Relaxed structures from a DFT study of interstitial Cu at the stacking fault (4,1) on (0001) in SiC (P63mc); 4H polytype

They can include metastable forms, forms that only their symmetry keeps from distorting, and reference structures, such as a clean host or a free molecule. Many lattices were held, and may come from another functional. Learned potentials proposed many of the starting structures, and made any amorphous part.

A periodic cell with the fault and a point defect at one site (108 C, 1 Cu and 108 Si atoms, charge +1), relaxed in r2SCAN:
217
Lattice="9.2277 -5.3276 0 0 10.6552 0 0 0 22.6585" pbc="T T T"
Si 4.615 -2.664 0.002
Si 7.691 -2.664 0.002
Si 0.001 0 0.002
Si 3.077 0 0.002
Si 6.153 0 0.002
Si 1.539 2.664 0.002
Si 4.615 2.664 0.002
Si 7.691 2.664 0.002
Si 0.001 5.328 0.002
Si 3.077 5.328 0.002
Si 6.153 5.328 0.002
Si 1.539 7.992 0.002
C 4.615 -2.664 1.893
C 7.691 -2.664 1.894
C 0.001 0 1.894
C 3.077 0 1.894
C 6.153 0 1.893
C 1.539 2.664 1.894
C 4.615 2.664 1.893
C 7.691 2.664 1.893
C 0.001 5.328 1.894
C 3.077 5.328 1.893
C 6.153 5.328 1.894
C 1.539 7.992 1.893
Si 6.152 -3.551 2.512
Si 1.539 -0.888 2.512
Si 4.615 -0.888 2.511
Si 7.69 -0.887 2.512
Si 0.001 1.776 2.512
Si 3.078 1.776 2.512
Si 6.153 1.776 2.511
Si 1.54 4.44 2.512
Si 4.615 4.44 2.512
Si 7.691 4.439 2.512
Si 0.001 7.104 2.512
Si 3.077 7.104 2.511
C 6.151 -3.551 4.4
C 1.54 -0.889 4.4
C 4.616 -0.888 4.4
C 7.69 -0.886 4.4
C 0.001 1.776 4.401
C 3.079 1.776 4.4
C 6.153 1.776 4.4
C 1.54 4.442 4.4
C 4.614 4.44 4.4
C 7.69 4.438 4.4
C 0.001 7.105 4.4
C 3.077 7.104 4.399
Si 3.079 -1.777 5.023
Si 6.153 -1.775 5.024
Si 1.542 0.886 5.019
Si 4.617 0.887 5.024
Si 7.691 0.891 5.024
Si 0.001 3.556 5.019
Si 3.077 3.552 5.024
Si 6.151 3.551 5.024
Si 1.539 6.219 5.024
Si 4.613 6.214 5.024
Si 7.688 6.214 5.019
Si 0.001 8.879 5.024
C 3.082 -1.778 6.92
C 6.154 -1.776 6.923
C 1.544 0.885 6.915
C 4.619 0.885 6.92
C 7.691 0.894 6.92
C 6.148 3.55 6.92
C 0.001 3.558 6.915
C 3.077 3.552 6.923
C 1.539 6.221 6.92
C 4.611 6.213 6.92
C 7.685 6.213 6.915
C 0.001 8.88 6.923
Si 1.546 -0.893 7.528
Si 4.616 -0.888 7.543
Si 7.691 -0.879 7.528
Si 0.001 1.776 7.499
Si 3.085 1.772 7.528
Si 6.153 1.776 7.542
Si 1.54 4.449 7.528
Si 4.614 4.439 7.543
Si 7.684 4.435 7.528
Si 0.001 7.105 7.543
Si 3.077 7.104 7.542
Si 6.145 7.1 7.528
C 4.615 -0.888 9.438
C 7.684 -0.861 9.424
C 0.001 1.776 9.354
C 3.104 1.768 9.424
C 6.153 1.776 9.437
C 4.614 4.44 9.439
C 7.67 4.421 9.425
C 1.545 4.467 9.424
C 0.001 7.104 9.439
C 3.077 7.103 9.436
C 6.126 7.096 9.424
C 1.559 9.748 9.424
Si 7.606 -2.615 9.993
Si 1.623 2.713 9.993
Si 0.001 10.558 9.993
Si 3.082 -0.003 10.064
Si 6.142 0.011 10.067
Si 7.686 2.65 10.068
Si 4.629 2.667 10.067
Si 0.001 5.334 10.064
Si 3.087 5.339 10.068
Si 6.147 5.325 10.064
Si 1.543 7.977 10.067
Si 4.6 7.995 10.067
Cu 0 1.776 11.319
C 7.627 -2.627 11.989
C 3.101 -0.014 11.956
C 6.151 0.005 11.958
C 1.602 2.7 11.988
C 4.62 2.663 11.958
C 7.687 2.66 11.958
C 3.079 5.333 11.958
C 6.129 5.314 11.955
C 0.001 5.356 11.956
C 1.542 7.987 11.958
C 4.609 7.99 11.958
C 0.001 10.582 11.988
Si 6.122 -1.758 12.603
Si 4.625 0.893 12.593
Si 7.681 0.895 12.592
Si 6.152 3.54 12.593
Si 3.108 3.57 12.603
Si 1.549 6.222 12.592
Si 4.604 6.221 12.593
Si 0.001 8.843 12.603
Si 3.078 8.868 12.593
Si 1.622 0.84 12.661
Si 0.001 3.648 12.661
Si 7.608 6.168 12.661
C 3.075 -1.776 14.477
C 6.146 -1.772 14.484
C 1.546 0.884 14.508
C 4.614 0.889 14.477
C 7.689 0.886 14.477
C 0.001 3.559 14.508
C 3.083 3.556 14.484
C 6.154 3.551 14.477
C 1.54 6.214 14.477
C 4.615 6.217 14.477
C 7.684 6.211 14.508
C 0.001 8.871 14.484
Si 6.141 -3.545 15.127
Si 4.61 -0.885 15.119
Si 7.679 -0.882 15.127
Si 0.001 1.776 15.123
Si 3.088 1.783 15.127
Si 6.153 1.776 15.115
Si 1.55 4.446 15.127
Si 4.62 4.443 15.119
Si 7.691 4.426 15.127
Si 0.001 7.097 15.119
Si 3.077 7.103 15.115
Si 1.538 9.754 15.127
C 6.15 -3.55 17.008
C 4.612 -0.887 17.004
C 7.688 -0.887 17.008
C 0.001 1.776 17.004
C 3.079 1.778 17.008
C 6.153 1.776 17.002
C 1.541 4.441 17.008
C 4.617 4.441 17.004
C 7.691 4.437 17.008
C 0.001 7.101 17.004
C 3.077 7.103 17.002
C 1.538 9.764 17.008
Si 7.689 -4.44 17.638
Si 3.077 -1.777 17.639
Si 6.15 -1.775 17.64
Si 1.54 0.887 17.638
Si 4.616 0.888 17.638
Si 7.69 0.889 17.639
Si 0.001 3.553 17.638
Si 3.079 3.553 17.64
Si 6.152 3.55 17.638
Si 1.54 6.216 17.639
Si 4.613 6.216 17.639
Si 0.001 8.876 17.64
C 7.69 -4.44 19.524
C 3.077 -1.776 19.525
C 6.152 -1.776 19.526
C 1.539 0.888 19.524
C 4.615 0.888 19.525
C 7.69 0.888 19.525
C 0.001 3.552 19.524
C 3.077 3.552 19.525
C 6.152 3.551 19.524
C 1.539 6.216 19.525
C 4.614 6.215 19.525
C 0.001 8.879 19.525
Si 6.152 -3.552 20.149
Si 1.539 -0.888 20.149
Si 7.69 -0.888 20.149
Si 0.001 1.776 20.149
Si 3.077 1.776 20.149
Si 6.153 1.776 20.15
Si 1.539 4.44 20.149
Si 7.69 4.439 20.149
Si 0.001 7.103 20.15
Si 3.077 7.104 20.15
Si 4.615 -0.888 20.15
Si 4.615 4.44 20.15
C 6.153 -3.552 22.032
C 1.539 -0.888 22.032
C 4.615 -0.888 22.032
C 7.691 -0.888 22.032
C 0.001 1.776 22.032
C 3.077 1.776 22.032
C 6.153 1.776 22.032
C 1.539 4.44 22.032
C 4.615 4.44 22.032
C 7.691 4.44 22.032
C 0.001 7.103 22.032
C 3.077 7.104 22.032

A periodic cell with the fault and a point defect at one site (108 C, 1 Cu and 108 Si atoms, charge +1), relaxed in r2SCAN:
217
Lattice="9.2277 -5.3276 0 0 10.6552 0 0 0 22.6585" pbc="T T T"
Si 7.689 -2.663 0.008
Si 0 0 0.008
Si 3.076 -0.001 0.009
Si 6.153 0 0.008
Si 1.537 2.664 0.009
Si 4.616 2.664 0.009
Si 7.692 2.665 0.008
Si -0.001 5.328 0.008
Si 3.077 5.328 0.008
Si 6.154 5.328 0.008
Si 1.539 7.99 0.008
Si 4.614 7.99 0.008
C 4.614 -2.665 1.897
C 7.69 -2.663 1.897
C 0.001 0 1.897
C 3.077 0 1.898
C 6.152 0 1.897
C 1.538 2.664 1.898
C 4.615 2.664 1.898
C 7.691 2.664 1.897
C 0 5.328 1.897
C 3.077 5.328 1.897
C 6.153 5.328 1.898
C 1.539 7.991 1.897
Si 6.152 -3.552 2.518
Si 1.538 -0.888 2.517
Si 4.615 -0.888 2.518
Si 7.69 -0.888 2.518
Si 0 1.776 2.517
Si 3.077 1.776 2.518
Si 6.153 1.776 2.517
Si 1.538 4.44 2.518
Si 4.615 4.44 2.518
Si 7.691 4.44 2.518
Si 0.001 7.103 2.518
Si 3.077 7.103 2.518
C 6.152 -3.552 4.404
C 1.538 -0.888 4.403
C 4.615 -0.888 4.404
C 7.691 -0.888 4.404
C 0 1.775 4.403
C 3.076 1.776 4.404
C 6.153 1.775 4.403
C 1.539 4.44 4.404
C 4.614 4.44 4.404
C 7.69 4.439 4.404
C 0.001 7.103 4.404
C 3.076 7.104 4.404
Si 7.69 -4.44 5.029
Si 3.076 -1.775 5.027
Si 6.153 -1.777 5.029
Si 1.538 0.888 5.028
Si 4.615 0.888 5.028
Si 7.691 0.888 5.029
Si 0.002 3.551 5.027
Si 3.076 3.552 5.028
Si 6.151 3.551 5.027
Si 1.538 6.216 5.029
Si 4.615 6.216 5.029
Si 0 8.879 5.029
C 3.077 -1.773 6.921
C 6.154 -1.777 6.924
C 1.538 0.887 6.923
C 4.615 0.887 6.923
C 7.692 0.886 6.924
C 0.004 3.549 6.921
C 6.149 3.549 6.921
C 3.077 3.552 6.923
C 9.226 3.551 6.924
C 1.539 6.217 6.924
C 4.614 6.217 6.924
C 7.689 6.214 6.924
Si 6.152 -3.552 7.543
Si 4.616 -0.888 7.537
Si 7.696 -0.892 7.535
Si 0 1.774 7.537
Si 3.077 1.775 7.538
Si 6.154 1.774 7.537
Si 1.539 4.441 7.537
Si 4.614 4.441 7.537
Si 7.685 4.436 7.535
Si 0.001 7.103 7.543
Si 3.077 7.11 7.535
Si 1.537 9.767 7.537
C 6.153 -3.552 9.437
C 9.226 -3.558 9.43
C 4.62 -0.887 9.43
C 7.705 -0.897 9.425
C 3.077 1.776 9.433
C 6.155 1.77 9.43
C 1.542 4.444 9.43
C 4.611 4.444 9.43
C 7.676 4.431 9.425
C 0.001 7.103 9.437
C 3.077 7.12 9.425
C 1.533 9.768 9.43
Si 3.077 -0.003 10.04
Si 6.172 -0.012 10.023
Si 1.536 2.665 10.04
Si 4.617 2.665 10.04
Si 9.209 5.316 10.023
Si 3.077 5.35 10.023
Si 4.618 -2.659 10.056
Si 7.693 -2.669 10.056
Si 7.688 2.658 10.056
Si 0.006 5.328 10.056
Si 6.147 5.328 10.056
Si 1.535 7.996 10.056
C 3.077 -0.027 11.929
C 6.238 -0.049 11.917
C 1.515 2.677 11.929
C 4.638 2.677 11.929
C 9.143 5.278 11.917
C 3.077 5.426 11.917
C 4.623 -2.651 11.952
C 7.698 -2.678 11.952
C 7.683 2.65 11.952
C 0.016 5.328 11.951
C 6.137 5.328 11.952
C 1.531 8.004 11.952
Si 1.384 0.798 12.509
Si 4.77 0.798 12.51
Si 3.077 3.731 12.509
Si 6.172 -1.804 12.584
Si 9.221 -1.772 12.585
Si 7.724 0.885 12.584
Si 9.21 3.523 12.584
Si 6.16 3.556 12.585
Si 1.524 6.245 12.584
Si 4.629 6.246 12.584
Si 7.657 6.213 12.584
Si 3.077 8.87 12.585
Cu 3.076 1.776 13.237
C 3.077 -1.774 14.474
C 6.158 -1.779 14.47
C 1.512 0.872 14.495
C 4.641 0.873 14.495
C 7.696 0.885 14.47
C 9.223 3.548 14.47
C 0.002 3.551 14.474
C 3.077 3.582 14.495
C 6.151 3.551 14.474
C 1.539 6.222 14.47
C 4.615 6.222 14.47
C 7.685 6.212 14.47
Si 6.153 -3.552 15.111
Si 9.214 -3.55 15.117
Si 4.62 -0.901 15.117
Si 7.692 -0.889 15.111
Si 6.167 1.778 15.117
Si 7.689 4.438 15.111
Si 1.53 4.451 15.117
Si 4.623 4.451 15.117
Si 0.001 7.103 15.111
Si 3.077 7.105 15.111
Si 1.533 9.754 15.117
Si 3.077 1.776 15.313
C 6.153 -3.552 16.998
C 4.615 -0.889 17.006
C 7.69 -0.888 17
C -0.001 1.777 17.006
C 6.154 1.777 17.006
C 1.537 4.441 17.006
C 4.616 4.441 17.006
C 7.691 4.44 17
C 0.001 7.104 16.998
C 3.077 7.104 17
C 1.539 9.766 17.006
C 3.077 1.776 17.111
Si 6.155 -1.778 17.637
Si 9.226 -1.774 17.641
Si 7.694 0.887 17.637
Si 9.226 3.549 17.637
Si 6.155 3.553 17.641
Si 1.538 6.219 17.637
Si 4.616 6.219 17.637
Si 7.687 6.215 17.637
Si 3.077 8.877 17.641
Si 1.515 0.874 17.669
Si 4.638 0.874 17.669
Si 3.077 3.579 17.669
C 7.689 -4.44 19.525
C 3.077 -1.775 19.528
C 6.154 -1.777 19.525
C 1.533 0.884 19.543
C 4.621 0.885 19.543
C 7.692 0.888 19.525
C 0.001 3.552 19.527
C 3.077 3.559 19.543
C 6.152 3.552 19.527
C 1.539 6.217 19.525
C 4.615 6.217 19.525
C 0 8.879 19.525
Si 6.153 -3.552 20.153
Si 9.223 -3.551 20.159
Si 4.616 -0.893 20.159
Si 7.691 -0.888 20.153
Si 3.077 1.776 20.16
Si 6.158 1.777 20.159
Si 1.535 4.444 20.159
Si 4.618 4.444 20.159
Si 7.691 4.44 20.153
Si 0.001 7.104 20.153
Si 3.077 7.104 20.153
Si 1.537 9.762 20.159
C 6.152 -3.552 22.035
C 9.226 -3.551 22.038
C 4.615 -0.89 22.038
C 7.69 -0.888 22.035
C 3.077 1.776 22.038
C 6.154 1.777 22.038
C 1.537 4.441 22.038
C 4.616 4.441 22.038
C 7.691 4.44 22.035
C 0.001 7.103 22.034
C 3.077 7.103 22.035
C 1.538 9.765 22.038

A periodic cell with the fault and a point defect at one site (108 C, 1 Cu and 108 Si atoms, charge +1), relaxed in r2SCAN:
217
Lattice="9.2277 -5.3276 0 0 10.6552 0 0 0 22.6585" pbc="T T T"
C 7.607 -2.616 1.854
C 3.1 -0.014 1.867
C 6.146 0.013 1.888
C 9.22 -0.012 1.887
C 1.539 2.691 1.867
C 4.697 2.712 1.854
C 7.705 2.663 1.887
C 3.085 5.316 1.887
C 6.159 5.341 1.887
C 9.205 5.314 1.867
C 1.538 7.895 1.854
C 4.6 7.99 1.888
Si 9.078 -3.465 2.442
Si 3.227 1.863 2.442
Si 1.538 9.593 2.442
Si 4.623 -0.893 2.521
Si 7.673 -0.861 2.52
Si 9.213 1.747 2.52
Si 6.185 1.778 2.52
Si 1.538 4.45 2.521
Si 7.682 4.435 2.521
Si 4.632 4.467 2.52
Si 3.091 7.075 2.52
Si 6.12 7.105 2.52
Cu 1.539 0.887 3.192
C 6.147 -3.549 4.405
C 9.201 -3.536 4.431
C 4.613 -0.887 4.409
C 7.685 -0.884 4.405
C 3.103 1.792 4.431
C 6.158 1.779 4.405
C 1.538 4.439 4.409
C 4.62 4.443 4.405
C 7.691 4.441 4.409
C 0 7.097 4.405
C 3.077 7.097 4.405
C 1.538 9.736 4.431
Si 6.151 -1.775 5.046
Si 7.69 0.888 5.046
Si 6.154 3.553 5.046
Si 1.538 6.214 5.046
Si 4.614 6.216 5.046
Si 9.222 -1.762 5.052
Si 4.629 0.887 5.051
Si 9.22 3.54 5.052
Si 3.082 3.565 5.052
Si 7.676 6.214 5.051
Si 3.085 8.868 5.052
Si 1.538 0.888 5.258
C 7.689 -4.44 6.942
C 3.078 -1.777 6.942
C 6.152 -1.776 6.935
C 4.616 0.888 6.942
C 7.69 0.888 6.935
C 0 3.554 6.942
C 3.077 3.553 6.942
C 6.152 3.552 6.935
C 1.538 6.216 6.936
C 4.614 6.216 6.935
C -0.001 8.878 6.942
C 1.538 0.888 7.054
Si 6.149 -3.55 7.568
Si 9.204 -3.537 7.602
Si 4.617 -0.889 7.57
Si 7.687 -0.886 7.568
Si 3.101 1.79 7.602
Si 6.155 1.777 7.568
Si 1.538 4.442 7.571
Si 4.617 4.442 7.568
Si 7.688 4.439 7.571
Si 0 7.1 7.568
Si 3.077 7.1 7.568
Si 1.538 9.739 7.602
C 6.151 -3.55 9.45
C 9.221 -3.547 9.47
C 4.614 -0.888 9.451
C 7.688 -0.887 9.45
C 3.083 1.78 9.47
C 6.154 1.777 9.45
C 1.538 4.44 9.452
C 4.616 4.441 9.45
C 7.69 4.44 9.452
C 0.001 7.102 9.45
C 3.076 7.102 9.45
C 1.538 9.76 9.47
Si 4.613 -2.664 10.08
Si 7.683 -2.66 10.088
Si 3.079 -0.001 10.087
Si 6.152 0.002 10.08
Si 1.538 2.667 10.087
Si 4.621 2.668 10.088
Si 7.691 2.664 10.08
Si -0.001 5.327 10.08
Si 3.077 5.327 10.08
Si 6.153 5.329 10.08
Si 9.225 5.326 10.087
Si 1.538 7.984 10.088
C 4.613 -2.663 11.963
C 7.687 -2.662 11.968
C 0 0 11.967
C 3.076 0 11.967
C 6.151 0.001 11.963
C 1.538 2.665 11.967
C 4.617 2.666 11.968
C 7.691 2.664 11.963
C 0 5.327 11.963
C 3.076 5.328 11.963
C 6.152 5.329 11.963
C 1.538 7.989 11.968
Si 7.689 -4.439 12.59
Si 3.076 -1.776 12.59
Si 6.15 -1.774 12.59
Si 1.538 0.889 12.591
Si 4.615 0.889 12.59
Si 7.69 0.888 12.588
Si -0.001 3.553 12.59
Si 3.077 3.553 12.59
Si 6.154 3.553 12.59
Si 1.538 6.214 12.59
Si 4.614 6.216 12.588
Si 0 8.879 12.59
C 7.69 -4.439 14.474
C 3.076 -1.775 14.474
C 6.151 -1.775 14.473
C 1.538 0.889 14.475
C 4.614 0.889 14.474
C 7.69 0.888 14.472
C 0 3.552 14.474
C 3.076 3.552 14.474
C 6.153 3.553 14.473
C 1.538 6.215 14.474
C 4.614 6.216 14.472
C 0 8.88 14.474
Si 6.151 -3.551 15.1
Si 1.538 -0.887 15.101
Si 4.613 -0.887 15.101
Si 7.689 -0.887 15.1
Si 0 1.776 15.102
Si 3.076 1.776 15.101
Si 6.152 1.777 15.1
Si 1.538 4.44 15.101
Si 4.614 4.44 15.1
Si 7.69 4.44 15.101
Si 0 7.104 15.1
Si 3.076 7.104 15.1
C 6.152 -3.551 16.991
C 1.538 -0.888 16.994
C 4.614 -0.888 16.993
C 7.69 -0.888 16.991
C 0 1.776 16.994
C 3.076 1.776 16.994
C 6.152 1.776 16.991
C 1.538 4.44 16.993
C 4.614 4.44 16.991
C 7.69 4.44 16.993
C 0 7.104 16.991
C 3.076 7.104 16.991
Si 7.69 -4.439 17.616
Si 3.076 -1.776 17.616
Si 6.152 -1.776 17.614
Si 1.538 0.888 17.618
Si 4.614 0.888 17.616
Si 7.69 0.888 17.612
Si 0 3.552 17.616
Si 3.076 3.552 17.616
Si 6.152 3.552 17.614
Si 1.538 6.216 17.614
Si 4.614 6.216 17.612
Si 0 8.879 17.616
C 7.689 -4.44 19.511
C 3.077 -1.777 19.511
C 6.153 -1.776 19.508
C 1.538 0.888 19.516
C 4.615 0.888 19.511
C 7.69 0.888 19.504
C 0 3.553 19.511
C 3.076 3.553 19.511
C 6.151 3.551 19.508
C 1.538 6.216 19.508
C 4.614 6.215 19.504
C -0.001 8.879 19.511
Si 9.226 -3.551 20.126
Si 4.616 -0.889 20.126
Si 7.689 -0.885 20.122
Si 3.078 1.777 20.126
Si 6.155 1.775 20.122
Si 9.226 1.773 20.122
Si 1.538 4.442 20.126
Si 4.615 4.443 20.122
Si 7.688 4.438 20.126
Si 3.078 7.101 20.122
Si 6.149 7.103 20.122
Si 1.538 9.764 20.126
C 9.222 -3.548 22.023
C 4.617 -0.89 22.017
C 7.687 -0.881 22.013
C 3.082 1.779 22.023
C 6.16 1.775 22.013
C 9.224 1.769 22.013
C 1.538 4.443 22.017
C 4.618 4.447 22.012
C 7.687 4.438 22.017
C 3.081 7.097 22.013
C 6.144 7.103 22.013
C 1.538 9.761 22.023
Si 7.67 -2.652 22.616
Si 3.082 -0.003 22.632
Si 6.15 0.004 22.645
Si 9.226 -0.004 22.645
Si 1.538 2.67 22.632
Si 4.634 2.675 22.616
Si 7.694 2.664 22.645
Si 3.079 5.324 22.645
Si 6.154 5.331 22.645
Si 9.222 5.324 22.632
Si 1.538 7.968 22.616
Si 4.61 7.991 22.645

A periodic cell with the fault and a point defect at one site (108 C, 1 Cu and 108 Si atoms, charge +1), relaxed in r2SCAN:
217
Lattice="9.2277 -5.3276 0 0 10.6552 0 0 0 22.6585" pbc="T T T"
Si 4.615 -2.665 0.009
Si 7.681 -2.652 0.015
Si 3.09 0.001 0.015
Si 6.152 0 0.009
Si 1.546 2.675 0.015
Si 4.612 2.663 0.009
Si 7.684 2.65 0.015
Si 0 5.329 0.009
Si 3.076 5.327 0.009
Si 6.137 5.329 0.015
Si 1.544 7.978 0.015
Si 0 0 0.219
C 4.614 -2.664 1.898
C 7.689 -2.663 1.906
C 3.078 0 1.905
C 6.152 0 1.898
C 1.539 2.665 1.905
C 4.614 2.664 1.898
C 7.69 2.662 1.906
C 0 5.328 1.898
C 3.076 5.328 1.898
C 6.15 5.328 1.906
C 1.538 7.99 1.905
C 0 0 2.015
Si 6.149 -3.55 2.533
Si 4.617 -0.889 2.531
Si 7.689 -0.884 2.531
Si 3.078 1.777 2.533
Si 6.149 1.774 2.531
Si 1.538 4.443 2.531
Si 4.611 4.438 2.531
Si 0 7.101 2.534
Si 3.079 7.101 2.531
Si 1.562 -0.902 2.564
Si 0 1.804 2.564
Si 7.665 4.425 2.564
C 6.152 -3.552 4.414
C 1.545 -0.892 4.431
C 4.615 -0.889 4.413
C 7.69 -0.886 4.413
C 0 1.784 4.431
C 3.076 1.776 4.414
C 6.15 1.775 4.413
C 1.538 4.441 4.413
C 4.613 4.438 4.413
C 7.683 4.436 4.431
C 0 7.103 4.414
C 3.078 7.103 4.413
Si 6.153 -1.775 5.047
Si 4.614 0.887 5.047
Si 7.689 0.889 5.047
Si 3.075 3.552 5.047
Si 1.539 6.216 5.047
Si 4.614 6.214 5.047
Si 7.687 -4.438 5.054
Si 3.083 -1.78 5.055
Si 1.541 0.89 5.054
Si 6.145 3.548 5.055
Si 0 3.559 5.055
Si 0 8.876 5.054
C 7.689 -4.439 6.939
C 3.078 -1.777 6.939
C 6.153 -1.776 6.935
C 1.538 0.888 6.939
C 4.614 0.887 6.935
C 7.689 0.889 6.935
C 0 3.555 6.939
C 3.075 3.552 6.935
C 6.149 3.55 6.94
C 1.538 6.216 6.935
C 4.614 6.215 6.935
C 0 8.879 6.939
Si 6.151 -3.551 7.56
Si 1.539 -0.888 7.561
Si 4.615 -0.888 7.56
Si 7.689 -0.887 7.561
Si 0 1.777 7.561
Si 3.076 1.776 7.56
Si 6.151 1.775 7.561
Si 1.539 4.441 7.561
Si 4.613 4.44 7.561
Si 7.689 4.439 7.561
Si 0 7.103 7.56
Si 3.077 7.103 7.561
C 6.151 -3.551 9.444
C 1.538 -0.888 9.444
C 4.614 -0.887 9.444
C 7.689 -0.888 9.444
C 0 1.776 9.445
C 3.076 1.776 9.444
C 6.152 1.776 9.444
C 1.538 4.44 9.444
C 4.613 4.44 9.444
C 7.689 4.44 9.445
C 0 7.103 9.444
C 3.076 7.103 9.444
Si 4.613 -2.663 10.066
Si 7.689 -2.664 10.067
Si 0 0 10.067
Si 3.076 0 10.067
Si 6.151 0 10.067
Si 1.538 2.664 10.067
Si 4.614 2.664 10.066
Si 7.69 2.664 10.067
Si 0 5.328 10.066
Si 3.076 5.328 10.067
Si 6.152 5.328 10.067
Si 1.538 7.992 10.067
C 4.613 -2.663 11.953
C 7.689 -2.664 11.955
C -0.001 0 11.956
C 3.075 0 11.954
C 6.151 0 11.953
C 1.537 2.664 11.954
C 4.614 2.664 11.953
C 7.689 2.665 11.955
C -0.001 5.328 11.953
C 3.075 5.328 11.953
C 6.152 5.328 11.954
C 1.537 7.992 11.954
Si 7.689 -4.439 12.575
Si 3.075 -1.776 12.573
Si 6.151 -1.776 12.572
Si 1.537 0.888 12.575
Si 4.613 0.888 12.572
Si 7.689 0.888 12.572
Si -0.001 3.552 12.573
Si 3.075 3.552 12.572
Si 6.151 3.552 12.573
Si 1.537 6.216 12.572
Si 4.613 6.216 12.572
Si -0.001 8.88 12.575
C 7.689 -4.439 14.467
C 3.076 -1.776 14.464
C 6.151 -1.776 14.46
C 1.538 0.888 14.467
C 4.613 0.888 14.46
C 7.689 0.889 14.46
C -0.001 3.553 14.464
C 3.075 3.552 14.46
C 6.15 3.551 14.464
C 1.537 6.216 14.46
C 4.613 6.216 14.46
C -0.001 8.879 14.467
Si 6.149 -3.55 15.086
Si 1.539 -0.889 15.086
Si 4.616 -0.887 15.082
Si 7.687 -0.886 15.082
Si -0.001 1.778 15.086
Si 3.078 1.777 15.085
Si 6.15 1.773 15.082
Si 1.54 4.442 15.082
Si 4.61 4.441 15.082
Si 7.687 4.439 15.086
Si -0.001 7.101 15.085
Si 3.076 7.1 15.082
C 6.148 -3.55 16.982
C 1.543 -0.891 16.988
C 4.621 -0.887 16.977
C 7.685 -0.882 16.977
C -0.001 1.783 16.988
C 3.079 1.778 16.982
C 6.148 1.769 16.977
C 1.542 4.446 16.977
C 4.606 4.44 16.977
C 7.683 4.436 16.988
C -0.001 7.099 16.982
C 3.079 7.096 16.977
Si 7.683 -4.436 17.595
Si 3.096 -1.788 17.578
Si 6.155 -1.775 17.608
Si 1.543 0.891 17.595
Si 4.612 0.884 17.608
Si 7.687 0.891 17.608
Si 6.131 3.54 17.578
Si 0 3.575 17.578
Si 3.071 3.552 17.608
Si 1.54 6.219 17.608
Si 4.615 6.212 17.608
Si 0 8.873 17.595
C 7.665 -4.426 19.489
C 3.159 -1.824 19.475
C 6.166 -1.775 19.509
C 1.562 0.902 19.488
C 4.607 0.875 19.509
C 7.681 0.9 19.509
C 6.068 3.503 19.475
C 0 3.647 19.475
C 3.061 3.553 19.509
C 1.546 6.228 19.509
C 4.62 6.202 19.509
C 0 8.852 19.488
Si 6.143 -3.547 20.143
Si 1.69 -0.976 20.064
Si 4.646 -0.89 20.142
Si 7.675 -0.859 20.142
Si 6.134 1.749 20.141
Si 3.084 1.781 20.143
Si 0 1.95 20.065
Si 4.581 4.438 20.142
Si 7.537 4.352 20.065
Si 1.552 4.468 20.142
Si 0 7.094 20.143
Si 3.093 7.076 20.141
Cu 0.001 10.653 20.81
C 6.153 -3.553 22.03
C 4.62 -0.891 22.026
C 7.689 -0.882 22.027
C 3.075 1.775 22.03
C 6.147 1.772 22.026
C 1.538 4.446 22.026
C 4.608 4.437 22.026
C 0 7.105 22.03
C 3.081 7.1 22.026
C 1.565 -0.904 22.052
C 0 1.807 22.052
C 7.662 4.424 22.052
